Relaxed structures: amorphous SiO2/HfO2 with an oxide layer of 75% Mo and 25% Lu

Each slab has the added oxide between SiO2 below and HfO2 above. Learned potentials melted, quenched and relaxed it. DFT then relaxed only its middle, for up to 12 steps.

A slab (Hf24Lu2Mo6O117Si24), relaxed in r2SCAN:
173
Lattice="10.5 0 0 0 10.5 0 0 0 30" pbc="T T F"
O 3.919 6.022 5.046
O 6.755 5.609 5.056
O 9.316 6.219 5.064
O 10.026 8.776 5.063
O 8.464 3.611 5.231
O 1.366 6.71 5.229
O 8.96 0.891 5.445
Si 8.218 5.173 5.63
Si 10.4 7.28 5.63
O 2.693 2.35 5.743
Si 5.292 5.45 5.73
O 5.055 3.831 5.797
O 0.951 0.298 5.91
Si 9.948 10.167 5.913
Si 8.991 2.382 6.149
Si 2.692 6.386 6.081
O 4.995 1.237 6.438
Si 4.161 2.634 6.415
O 0.071 2.704 6.422
Si 1.38 1.749 6.508
O 3.12 7.67 6.975
O 5.299 9.043 7.049
O 5.401 6.365 7.097
O 2.547 5.173 7.174
O 8.339 5.241 7.249
O 10.437 7.407 7.261
O 9.418 9.768 7.411
O 8.08 2.36 7.503
Si 5.199 0.071 7.564
Si 4.609 7.704 7.632
O 3.86 3.095 7.937
O 1.715 1.569 8.072
O 6.625 0.3 8.271
Si 9.597 8.398 8.261
O 3.906 0.121 8.542
Si 3.162 4.442 8.501
O 8.208 7.57 8.53
Si 8.342 5.941 8.689
Si 7.783 1.358 8.778
Si 2.613 0.853 9.233
O 4.882 7.634 9.207
O 9.172 0.755 9.424
O 4.253 5.176 9.43
O 6.872 5.655 9.418
O 1.934 4.105 9.475
O 10.155 8.768 9.7
O 9.42 5.472 9.771
Si 5.418 6.223 9.811
O 1.392 0.035 9.924
O 7.168 2.26 9.984
Si 10.316 10.325 10.162
O 3.259 1.692 10.457
Si 1.635 4.337 11.036
Si 10.022 5.238 11.255
O 1.036 5.874 11.287
O 0.129 3.689 11.358
O 5.386 6.537 11.419
Si 6.92 2.393 11.57
Si 4.163 1.068 11.702
O 4.583 10.098 11.696
O 9.998 10.395 11.728
O 5.36 2.219 11.93
O 2.836 3.964 12.001
O 7.243 3.901 12.08
O 7.856 1.367 12.429
O 9.105 5.596 12.539
Si 9.249 0.651 12.916
O 3.26 1.618 13.072
Mo 5.18 6.65 13.224
Si 7.862 4.808 13.268
O 4.314 5.12 13.52
O 6.367 8.364 13.61
O 10.197 1.643 13.702
Mo 3.478 3.304 13.686
O 3.985 7.642 13.843
O 6.825 5.862 13.916
O 8.785 9.952 13.969
O 8.337 3.842 14.499
O 2.051 3.544 14.661
Mo 7.186 9.455 14.722
O 4.863 3.047 14.8
O 1.997 10.143 15.047
O 6.353 0.497 15.076
Lu 10.357 3.105 15.056
Lu 6.835 2.495 15.561
O 7.46 8.657 16.192
O 8.753 1.903 16.425
Mo 2.14 0.406 16.519
O 3.925 8.55 16.492
O 0.894 1.745 16.626
O 3.807 1.101 16.927
O 10.356 4.16 17.11
O 3.204 3.689 17.499
O 6.004 2.824 17.571
O 1.659 9.856 17.849
Hf 9.795 2.189 18.002
Mo 3.975 7.781 17.999
O 8.633 6.313 18.051
Mo 4.241 2.563 18.164
Si 9.568 5.039 18.218
O 2.598 6.63 18.231
O 5.53 6.928 18.172
O 8.602 3.787 18.71
O 3.728 9.07 19.28
O 0.513 1.293 19.532
O 3.304 1.439 19.529
O 8.489 1.408 19.469
O 0.08 5.229 19.525
Hf 7.344 6.996 19.459
O 8.671 8.748 19.6
O 4.732 3.474 19.706
O 5.99 1.284 19.781
Hf 6.949 3.163 19.82
O 6.2 8.653 19.919
O 6.543 5.151 19.973
Hf 1.941 10.277 19.974
Hf 1.871 6.264 20.147
O 1.061 8.394 20.063
Hf 7.391 10.269 20.2
O 2.838 4.695 20.814
O 3.589 7.005 20.88
O 8.647 6.662 21.063
Hf 4.593 1.449 21.222
Hf 4.745 5.13 21.241
Hf 9.903 8.451 21.202
Hf 9.881 1.554 21.264
O 8.429 3.263 21.291
Hf 4.7 8.594 21.288
Hf 9.652 4.879 21.421
O 3.39 10.27 21.466
O 8.7 10.31 21.641
O 0.689 10.374 21.691
O 5.745 3.224 21.793
O 0.45 3.269 21.772
O 0.606 6.598 21.78
O 5.852 6.846 21.823
O 5.931 10.369 21.785
O 4.689 1.53 23.414
O 9.94 1.536 23.411
O 4.693 5.031 23.414
O 9.943 5.037 23.413
O 4.695 8.536 23.417
O 9.946 8.529 23.415
O 1.964 1.53 23.607
O 7.214 1.532 23.611
O 1.968 5.031 23.609
O 7.218 5.032 23.608
O 1.973 8.53 23.608
O 7.22 8.529 23.61
Hf 0.85 3.281 23.895
Hf 6.1 3.282 23.898
Hf 0.852 6.782 23.898
Hf 6.104 6.781 23.898
Hf 0.853 10.279 23.894
Hf 6.101 10.28 23.899
Hf 3.435 1.529 24.996
Hf 8.685 1.531 24.996
Hf 3.436 5.029 24.998
Hf 8.687 5.031 24.997
Hf 3.439 8.53 24.999
Hf 8.689 8.53 24.998
O 2.286 3.279 25.424
O 4.727 3.28 25.366
O 7.537 3.283 25.425
O 9.977 3.284 25.364
O 2.289 6.781 25.428
O 4.73 6.778 25.367
O 7.54 6.78 25.427
O 9.981 6.781 25.37
O 2.288 10.279 25.423
O 4.73 10.282 25.372
O 7.539 10.28 25.424
O 9.979 10.283 25.362

A slab (Hf24Lu2Mo6O117Si24), relaxed in r2SCAN:
173
Lattice="10.5 0 0 0 10.5 0 0 0 30" pbc="T T F"
O 10.09 9.16 5.088
O 9.346 1.275 5.172
O 10.116 6.56 5.157
O 9.196 4.045 5.303
O 2.081 8.043 5.397
Si 0.441 7.893 5.669
O 7.469 5.895 5.838
Si 9.087 5.543 5.948
Si 9.2 10.285 5.863
O 4.703 9.292 5.987
O 7.614 9.796 5.96
Si 9.341 2.633 6.092
O 4.55 5.86 6.144
O 5.853 1.203 6.154
Si 3.198 8.731 6.469
Si 6.062 10.117 6.499
O 5.995 3.833 6.615
Si 6.083 5.442 6.611
O 0.166 2.857 6.994
Si 6.465 2.39 7.097
O 8.076 2.392 7.072
O 2.293 9.936 7.063
Si 3.392 6.002 7.345
O 0.282 7.858 7.31
O 10.027 10.475 7.269
O 1.754 5.787 7.412
O 9.614 5.577 7.525
O 3.493 7.612 7.622
Si 1.002 10.329 7.963
O 6.267 6.156 8.054
Si 0.398 6.431 8.121
O 6.15 9.936 8.115
O 3.85 4.76 8.315
O 1.461 1.271 8.544
Si 0.568 2.601 8.537
O 6.029 2.026 8.614
O 1.448 3.849 9.167
Si 6.387 0.546 9.261
O 9.755 2.498 9.443
O 0.855 9.51 9.399
Si 2.884 4.477 9.61
Si 6.588 5.933 9.621
O 7.932 0.583 9.693
O 0.2 6.548 9.693
O 8.025 6.579 9.878
O 6.614 4.379 10.098
O 2.9 5.976 10.361
O 5.448 6.758 10.422
O 5.519 0.032 10.497
Si 8.961 1.552 10.472
O 3.555 3.35 10.523
Si 9.397 6.888 10.641
O 9.384 8.49 10.847
Si 0.088 9.562 10.833
Si 4.01 6.982 11.089
O 10.028 0.547 11.175
O 3.79 8.613 11.202
O 8.158 2.559 11.438
Si 6.929 3.616 11.517
Si 4.467 10.083 11.619
O 3.532 0.956 11.732
Si 4.038 2.508 11.801
O 5.632 2.714 11.919
O 9.528 6.012 11.975
O 1.007 9.034 12.107
O 7.247 4.787 12.57
O 4.069 6.303 12.601
O 3.368 3.295 13.087
O 5.159 9.976 13.072
Si 8.519 5.628 13.218
Mo 3.249 5.053 13.681
O 1.633 5.467 13.745
O 0.288 0.229 14.041
O 8.045 6.917 13.991
O 2.962 9.061 13.989
Mo 1.131 9.284 13.96
O 9.285 4.537 14.184
Si 4.554 9.3 14.433
O 5.342 8.012 14.814
O 0.409 7.949 14.909
O 7.207 2.912 15.109
O 3.877 5.158 15.29
Mo 8.396 3.928 15.745
O 4.334 10.391 15.68
Lu 7.209 7.58 15.828
O 1.649 10.026 16.026
O 7.267 9.879 16.197
O 0.234 5.446 16.299
O 7.575 5.373 16.317
Mo 0.434 7.044 16.771
Mo 2.941 0.283 16.883
O 2.588 1.967 17.01
O 9.231 3.018 17.034
O 2.204 7.431 17.108
O 9.327 7.836 17.097
O 5.88 1.812 17.177
Lu 4.131 5.976 17.342
O 5.742 7.371 17.356
Mo 6.671 0.293 17.568
O 5.328 10.001 18.446
O 2.934 10.029 18.508
O 2.869 4.798 18.705
O 5.252 4.758 18.686
O 7.71 1.357 18.764
O 0.446 6.784 18.762
O 0.603 1.568 18.946
O 7.67 9.373 18.945
O 0.418 4.071 19.025
O 7.712 3.947 19.131
O 7.656 6.818 19.094
O 0.462 9.265 19.143
O 4.068 2.056 19.198
Hf 9.399 2.778 19.221
Hf 2.192 2.902 19.235
Hf 5.92 2.953 19.219
O 4 7.256 19.188
Hf 5.975 7.939 19.289
Hf 2.141 8.038 19.387
Hf 9.281 8.022 19.382
Hf 4.036 5.429 20.443
Hf 0.6 0.252 20.527
Hf 4.104 0.395 20.53
Hf 7.601 0.164 20.613
Hf 0.543 5.358 20.558
Hf 7.566 5.393 20.555
O 9.302 1.312 20.725
O 5.944 1.367 20.687
O 2.311 1.353 20.791
O 5.814 6.531 20.779
O 2.165 6.598 20.778
O 9.396 6.551 20.8
O 2.433 9.32 20.935
O 5.765 9.325 20.928
O 2.323 4.006 21.002
O 5.741 4.002 21.001
O 9.35 4 21.014
O 9.217 9.259 21.021
O 0.551 5.176 22.651
O 4.067 5.173 22.653
O 7.555 5.178 22.654
O 0.556 10.428 22.654
O 4.068 10.423 22.658
O 7.568 10.427 22.655
O 4.059 2.646 22.842
O 0.557 2.652 22.844
O 7.557 2.651 22.846
O 0.562 7.902 22.84
O 4.064 7.899 22.846
O 7.563 7.901 22.851
Hf 2.308 3.766 23.132
Hf 5.808 3.769 23.137
Hf 9.306 3.77 23.135
Hf 2.313 9.018 23.137
Hf 5.815 9.018 23.14
Hf 9.312 9.022 23.138
Hf 0.557 1.185 24.236
Hf 4.061 1.185 24.237
Hf 7.56 1.185 24.237
Hf 0.559 6.436 24.231
Hf 4.062 6.432 24.234
Hf 7.561 6.433 24.238
O 2.309 5.143 24.596
O 5.81 5.143 24.61
O 9.306 5.144 24.606
O 2.31 10.393 24.605
O 5.816 10.394 24.609
O 9.313 10.394 24.611
O 2.309 2.334 24.662
O 5.806 2.336 24.666
O 9.307 2.337 24.664
O 2.31 7.583 24.662
O 5.81 7.584 24.668
O 9.315 7.585 24.664

A slab (Hf24Lu2Mo6O117Si24), relaxed in r2SCAN:
173
Lattice="10.5 0 0 0 10.5 0 0 0 30" pbc="T T F"
O 8.869 8.301 5.123
O 10.175 5.834 5.244
O 0.759 0.532 5.38
O 0.396 3.266 5.426
O 6.502 7.397 5.37
O 6.655 10.052 5.373
O 6.299 2.237 5.509
O 8.28 4 5.524
O 0.887 8.255 5.685
Si 10.03 7.358 5.811
Si 7.415 8.677 5.767
Si 9.808 4.388 5.919
O 5.803 4.938 5.922
Si 6.811 3.659 6.116
Si 0.844 1.93 6.231
Si 6.358 0.833 6.354
Si 0.954 9.727 6.366
Si 6.037 6.415 6.565
O 2.39 1.992 6.794
O 2.43 9.941 7.034
O 4.859 0.7 7.07
O 4.779 7.23 7.207
O 7.738 0.859 7.253
O 10.222 1.77 7.431
O 9.678 7.114 7.374
O 7.6 8.695 7.409
O 10.159 9.803 7.388
Si 3.263 0.778 7.504
O 9.866 4.404 7.533
O 1.661 3.876 7.587
O 6.827 3.411 7.712
O 7.197 6.24 7.724
Si 9.21 0.554 7.9
Si 8.287 7.394 8.142
O 2.878 5.903 8.274
O 4.265 3.652 8.531
Si 2.799 4.371 8.623
Si 3.914 7.117 8.55
Si 0.434 3.906 8.666
Si 5.837 3.408 8.968
O 2.86 8.277 9.016
O 3.203 0.892 9.102
O 8.934 0.368 9.466
O 5.917 1.951 9.654
O 10.153 2.954 9.74
O 8.513 7.535 9.71
O 1.643 4.356 9.825
O 4.874 6.938 9.859
O 6.346 4.473 10.069
O 0.511 7.979 10.404
Si 2.098 8.282 10.464
Si 2.946 0.694 10.682
O 1.78 1.754 11.05
Si 9.494 7.908 10.952
Si 8.648 0.308 11.058
Si 0.308 2.379 11.12
O 2.332 9.762 11.057
Si 5.824 1.573 11.226
Si 4.39 6.833 11.44
O 2.794 7.172 11.417
O 7.113 0.619 11.507
O 4.36 0.905 11.465
O 9.004 9.321 11.568
O 9.689 1.368 11.72
Si 6.016 4.492 11.665
O 4.603 5.261 11.859
O 5.93 2.932 12.123
O 9.315 6.773 12.08
O 0.445 3.6 12.21
O 7.142 5.315 12.454
O 5.173 7.78 12.452
Si 8.327 6.132 13.193
O 9.185 4.912 13.906
Mo 0.148 3.806 13.986
O 2.12 2.726 14.35
O 7.762 7.207 14.254
Lu 5.807 8.065 14.377
O 2.165 9.713 14.36
O 10.28 8.376 14.716
O 9.988 2.437 14.795
O 1.167 4.963 14.818
O 5.745 10.04 15.16
Mo 1.337 8.771 15.5
O 4.848 6.442 15.566
O 2.083 7.167 15.826
O 7.396 2.133 15.861
Mo 2.695 2.446 15.999
O 4.223 1.657 16.06
Mo 6.668 0.608 16.323
O 8.221 10.185 16.287
Hf 8.965 8.146 16.453
O 9.905 6.45 16.619
O 1.412 1.516 16.742
O 6.879 7.714 16.712
Hf 1.093 5.568 16.794
O 0.186 9.357 16.942
O 2.936 9.415 16.895
Lu 9.515 1.923 16.954
O 2.921 4.082 16.966
O 6.659 4.966 17.142
Mo 5.681 6.444 17.109
O 0.073 3.843 17.288
O 6.338 0.813 18.03
O 4.539 7.617 18.162
O 8.912 8.137 18.517
O 9.446 0.561 18.628
Mo 3.216 9.054 18.574
O 8.531 2.909 18.693
O 1.576 7.945 18.688
O 1.531 5.457 18.808
O 5.125 5.462 18.857
Hf 3.347 4.202 19.069
Hf 10.471 9.343 19.086
O 4.482 10.142 19.111
O 1.839 10.355 19.145
O 8.598 5.354 19.171
O 4.829 2.906 19.253
Hf 6.862 4.113 19.27
Hf 10.277 4.092 19.339
O 1.878 2.964 19.444
O 6.755 7.853 20.236
Hf 5.31 1.188 20.322
Hf 8.586 1.401 20.32
Hf 8.529 6.968 20.342
Hf 1.579 6.799 20.434
Hf 5.095 6.879 20.435
Hf 1.51 1.329 20.491
O 3.362 7.993 20.459
O 6.914 2.615 20.58
O 10.36 7.936 20.623
O 10.222 2.603 20.659
O 3.324 5.351 20.799
O 6.96 0.134 20.861
O 10.346 0.067 20.886
O 0.023 5.399 20.903
O 6.729 5.372 20.881
O 3.401 0.795 20.982
O 1.619 1.355 22.527
O 5.123 1.35 22.526
O 8.627 1.354 22.53
O 1.623 6.606 22.539
O 5.125 6.601 22.536
O 8.63 6.603 22.535
O 1.626 4.078 22.735
O 5.123 4.074 22.724
O 8.628 4.077 22.73
O 1.627 9.325 22.727
O 5.128 9.323 22.721
O 8.631 9.326 22.724
Hf 3.376 5.192 23.022
Hf 6.875 5.191 23.016
Hf 10.377 5.195 23.023
Hf 3.377 10.441 23.006
Hf 6.879 10.441 23.01
Hf 10.378 10.445 23.013
Hf 1.625 2.603 24.117
Hf 5.123 2.603 24.112
Hf 8.625 2.606 24.117
Hf 1.628 7.859 24.122
Hf 5.129 7.857 24.116
Hf 8.63 7.857 24.117
O 3.373 1.31 24.478
O 6.875 1.31 24.483
O 10.375 1.312 24.487
O 3.377 3.751 24.549
O 6.872 3.752 24.539
O 10.375 3.754 24.549
O 3.377 6.564 24.493
O 6.88 6.561 24.487
O 10.377 6.565 24.497
O 3.38 9.006 24.54
O 6.879 9.004 24.538
O 10.379 9.008 24.544

A slab (Hf24Lu2Mo6O117Si24), relaxed in r2SCAN:
173
Lattice="10.5 0 0 0 10.5 0 0 0 30" pbc="T T F"
O 4.819 0.511 5.137
O 2.461 5.691 5.3
O 5.513 8.206 5.288
O 7.657 6.452 5.442
O 1.726 8.403 5.403
O 7.354 10.024 5.404
O 10.147 10.12 5.377
O 2.208 0.648 5.465
O 3.628 3.132 5.491
O 5.112 5.533 5.477
O 10.402 6.494 5.67
Si 5.764 9.775 5.732
Si 3.611 1.467 5.813
Si 3.704 4.766 5.903
Si 6.106 6.777 5.88
Si 1.471 6.856 5.938
Si 1.202 9.896 5.883
Si 8.765 9.824 6.221
Si 8.962 6.721 6.412
O 8.879 8.307 6.817
O 5.441 9.821 7.339
O 8.666 0.412 7.411
O 3.866 1.414 7.413
O 3.632 4.993 7.524
O 1.766 6.825 7.547
O 6.324 6.992 7.486
O 1.096 9.805 7.487
O 8.414 3.063 7.559
O 8.94 5.704 7.692
Si 5.03 0.634 8.23
Si 7.987 1.631 8.208
O 6.371 1.542 8.28
Si 3.048 6.274 8.368
Si 8.961 4.293 8.489
O 4.09 7.516 8.567
O 1.374 1.582 8.837
O 0.04 3.918 8.849
Si 5.654 7.403 8.934
Si 1.16 10.458 8.954
O 4.364 0.59 9.649
O 10.232 10.252 9.678
O 8.271 1.43 9.791
Si 0.828 2.818 9.757
O 8.023 4.408 9.806
O 6.023 8.73 9.84
O 3.082 5.555 9.851
O 5.949 6.095 9.876
O 2.217 9.692 9.911
Si 9.515 0.857 10.62
O 1.96 3.471 10.638
Si 7.156 5.427 10.712
O 10.394 2.174 10.899
O 4.448 3.044 10.875
Si 3.289 4.298 10.892
Si 4.481 1.405 11.049
O 8.143 6.594 11.208
Si 5.677 9.336 11.365
Si 2.703 9.832 11.465
O 5.757 0.49 11.614
O 4.088 8.959 11.672
O 3.134 0.882 11.806
O 9.353 0.151 12.034
O 6.526 4.668 12.035
O 6.836 8.646 12.283
O 3.376 4.951 12.365
O 1.391 9.483 12.367
Si 8.062 7.58 12.498
O 9.555 8.21 12.609
Si 10.333 9.603 12.803
O 0.929 5.665 13.372
Si 2.492 5.515 13.64
O 7.918 6.676 13.822
Mo 6.323 4.303 13.869
O 7.855 1.106 14.117
O 3.14 6.96 14.117
O 5.102 2.992 14.177
O 2.026 2.081 14.273
O 10.248 10.087 14.357
O 7.915 3.934 14.474
Lu 9.748 5.391 14.552
O 5.499 8.194 14.733
O 2.805 4.524 14.883
O 5.747 5.562 14.865
Mo 3.373 2.497 15.19
Mo 8.804 0.347 15.275
Mo 4.1 7.574 15.614
O 3.857 0.901 15.797
Lu 7.283 7.504 15.882
O 7.757 9.588 15.933
O 0.268 4.304 16.069
O 9.337 6.748 16.081
O 3.155 8.925 16.237
O 9.286 1.651 16.385
O 3.665 6.146 16.617
O 2.957 3.073 16.844
Hf 2.103 4.942 17.038
O 10.251 9.084 16.986
O 5.55 7.578 17.134
O 1.013 6.711 17.473
Hf 9.859 3.271 17.595
Mo 9.96 7.565 17.747
Hf 3.571 10.357 17.683
O 5.358 0.935 17.873
O 8.039 7.331 18.078
O 8.454 4.305 18.356
O 0.936 4.121 18.505
O 2.575 1.264 18.759
O 2.179 9.231 18.799
O 10.209 1.767 18.945
O 4.67 9.276 19.035
O 7.477 1.793 19.141
O 2.938 5.425 19.115
Hf 6.116 7.628 19.054
O 7.205 9.473 19.101
Mo 6.236 0.56 19.375
O 10.106 8.887 19.371
Hf 0.772 0.115 19.483
O 6.138 5.619 19.502
O 9.944 6.356 19.58
Hf 8.18 5.287 20.114
Hf 1.017 5.247 20.188
O 4.711 3.378 20.256
Hf 3.328 2.086 20.536
Hf 4.33 5.29 20.487
Hf 3.193 8.69 20.509
O 4.966 0.755 20.623
Hf 8.925 2.184 20.646
O 4.704 7.353 20.604
O 9.933 3.974 20.684
Hf 8.62 9.164 20.651
O 7.594 7.352 20.868
O 2.203 0.119 21.026
O 9.964 0.313 20.988
O 1.981 7.14 21
O 7.45 0.285 21.123
O 7.47 3.643 21.085
O 2.149 3.677 21.065
O 3.384 1.956 22.669
O 8.637 1.956 22.687
O 3.38 5.454 22.668
O 8.632 5.459 22.686
O 3.385 8.969 22.67
O 8.641 8.966 22.687
O 0.854 1.956 22.873
O 6.111 1.958 22.879
O 0.852 5.455 22.869
O 6.106 5.46 22.872
O 0.857 8.957 22.874
O 6.112 8.961 22.878
Hf 1.972 0.208 23.155
Hf 7.226 0.209 23.172
Hf 1.968 3.706 23.152
Hf 7.222 3.708 23.169
Hf 1.967 7.207 23.151
Hf 7.221 7.209 23.169
Hf 4.631 1.957 24.259
Hf 9.889 1.953 24.269
Hf 4.63 5.457 24.257
Hf 9.886 5.454 24.268
Hf 4.634 8.961 24.258
Hf 9.891 8.956 24.27
O 3.341 0.212 24.63
O 8.595 0.208 24.648
O 3.337 3.709 24.626
O 8.591 3.707 24.643
O 3.338 7.21 24.62
O 8.591 7.208 24.643
O 0.538 0.205 24.69
O 5.781 0.208 24.692
O 0.534 3.705 24.687
O 5.777 3.71 24.687
O 0.534 7.202 24.685
O 5.776 7.208 24.688

A slab (Hf24Lu2Mo6O117Si24), relaxed in r2SCAN:
173
Lattice="10.5 0 0 0 10.5 0 0 0 30" pbc="T T F"
O 3.032 5.545 5.008
O 1.016 7.548 5.042
O 3.666 2.724 5.085
O 10.329 9.98 5.233
O 8.821 7.913 5.309
O 6.169 8.656 5.433
O 4.324 0.111 5.469
O 1.853 0.997 5.616
O 9.912 2.078 5.729
O 6.963 6.157 5.673
Si 2.386 6.914 5.69
O 3.54 8.05 5.67
Si 10.304 8.427 5.711
Si 3.625 4.202 5.774
Si 3.38 1.358 5.936
Si 7.364 7.682 5.976
Si 4.714 9.126 6.014
Si 0.332 0.782 6.051
O 5.187 4.408 6.142
O 7.902 3.769 6.161
O 10.488 4.592 6.453
Si 6.7 4.818 6.519
Si 9.413 3.357 6.597
O 2.556 3.998 6.998
O 1.871 6.428 7.173
O 10.494 8.426 7.341
Si 1.29 4.928 7.409
O 3.558 1.579 7.543
O 7.48 7.823 7.576
O 4.841 9.188 7.615
O 0.295 0.471 7.655
O 6.757 5.049 8.13
O 9.469 2.91 8.157
Si 10.331 9.633 8.431
O 4.723 3.605 8.757
Si 4.284 2.047 8.908
O 0.777 4.685 8.916
O 8.767 9.687 8.854
Si 7.762 8.431 9.047
O 5.392 0.857 9.108
Si 5.107 9.752 9.103
Si 5.745 4.696 9.301
Si 10.205 3.566 9.444
O 6.403 8.998 9.703
O 4.9 5.98 9.823
O 0.66 9.517 9.812
O 8.391 7.385 10.134
O 3.854 9.36 10.056
O 3.444 2.04 10.29
O 0.548 2.478 10.278
O 9.088 4.202 10.418
O 6.453 3.995 10.549
O 3.18 4.527 11.264
Si 4.154 5.82 11.273
Si 0.55 9.657 11.441
Si 3.453 8.773 11.504
Si 3.437 2.952 11.638
O 3.345 7.161 11.554
Si 8.832 7.419 11.712
Si 0.623 2.199 11.884
O 9.963 8.55 11.934
O 0.169 0.636 11.992
Si 9.031 4.36 12.04
O 2.04 9.337 11.996
Si 6.096 4.052 12.131
O 9.289 5.964 12.256
O 2.146 2.402 12.443
O 4.915 2.928 12.386
O 5.342 5.503 12.371
O 4.669 9.158 12.54
O 10.199 3.363 12.575
O 7.476 7.82 12.574
O 7.59 3.985 12.75
Mo 6.19 8.757 13.514
O 6.892 10.226 13.876
O 8.984 1.652 14.159
O 10.15 9.644 14.935
O 5.732 7.994 15.011
O 2.321 0.398 15.271
Mo 9.298 0.605 15.443
O 4.409 2.343 15.852
O 0.705 6.782 16.103
O 7.779 0.231 16.384
Mo 3.483 0.972 16.442
O 4.617 10.111 16.576
O 10.432 1.277 16.685
Lu 1.122 9.228 16.704
O 0.633 3.894 16.911
O 8.797 5.535 16.909
O 6.534 3.99 17.054
Mo 0.035 5.543 17.129
O 4.078 6.092 17.136
Hf 4.9 8.006 17.118
O 2.861 8.182 17.135
O 6.675 6.867 17.546
O 2.858 2.5 17.71
Lu 4.34 4.074 17.66
O 9.616 9.17 17.676
O 2.215 0.233 17.866
O 6.448 9.288 18.131
Mo 7.085 5.239 18.158
Mo 8.18 10.052 18.215
Hf 1.009 2.109 18.256
O 0.685 5.977 18.762
Hf 2.722 6.88 18.848
O 8.585 1.103 18.879
O 4.47 7.827 19.196
O 3.189 4.971 19.342
O 5.68 5.024 19.26
O 8.355 4.868 19.413
O 1.433 8.607 19.386
O 0.823 3.373 19.821
O 0.903 0.878 19.875
O 4.631 10.398 19.939
O 8.036 9.411 19.973
Hf 2.617 10.248 19.989
Hf 6.098 8.68 20.168
O 4.601 2.8 20.351
O 6.912 7.032 20.79
Hf 0.881 5.139 20.896
O 2.183 6.678 20.918
Hf 4.414 4.54 20.989
O 9.955 6.665 21.116
O 6.82 1.725 21.31
Hf 0.756 8.206 21.314
Hf 8.305 0.481 21.419
O 2.857 1.24 21.422
Hf 8.073 5.538 21.368
Hf 4.977 1.122 21.482
Hf 1.064 2.149 21.547
O 2.489 9.233 21.744
O 9.726 1.676 21.816
O 2.482 4.026 21.83
O 6.322 4.514 21.82
O 9.811 4.273 21.86
O 9.792 9.426 21.877
O 6.228 9.727 21.852
O 1.001 0.313 23.462
O 4.508 0.315 23.457
O 8.011 0.309 23.466
O 0.997 5.56 23.462
O 4.507 5.56 23.458
O 8.003 5.559 23.462
O 4.51 8.29 23.642
O 1.001 3.036 23.651
O 4.504 3.039 23.651
O 8.002 3.032 23.651
O 1.006 8.288 23.654
O 8.011 8.285 23.654
Hf 2.752 4.156 23.944
Hf 6.255 4.156 23.945
Hf 9.751 4.155 23.944
Hf 2.759 9.407 23.94
Hf 6.262 9.408 23.94
Hf 9.758 9.408 23.951
Hf 1.004 1.571 25.043
Hf 4.506 1.573 25.041
Hf 8.004 1.571 25.047
Hf 1.002 6.822 25.043
Hf 4.505 6.825 25.035
Hf 8.005 6.82 25.044
O 2.76 0.283 25.408
O 6.256 0.284 25.41
O 9.759 0.282 25.423
O 2.753 5.535 25.408
O 6.256 5.534 25.414
O 9.753 5.531 25.414
O 2.753 2.724 25.471
O 6.253 2.725 25.475
O 9.752 2.723 25.471
O 2.759 7.974 25.465
O 6.253 7.975 25.466
O 9.755 7.973 25.479
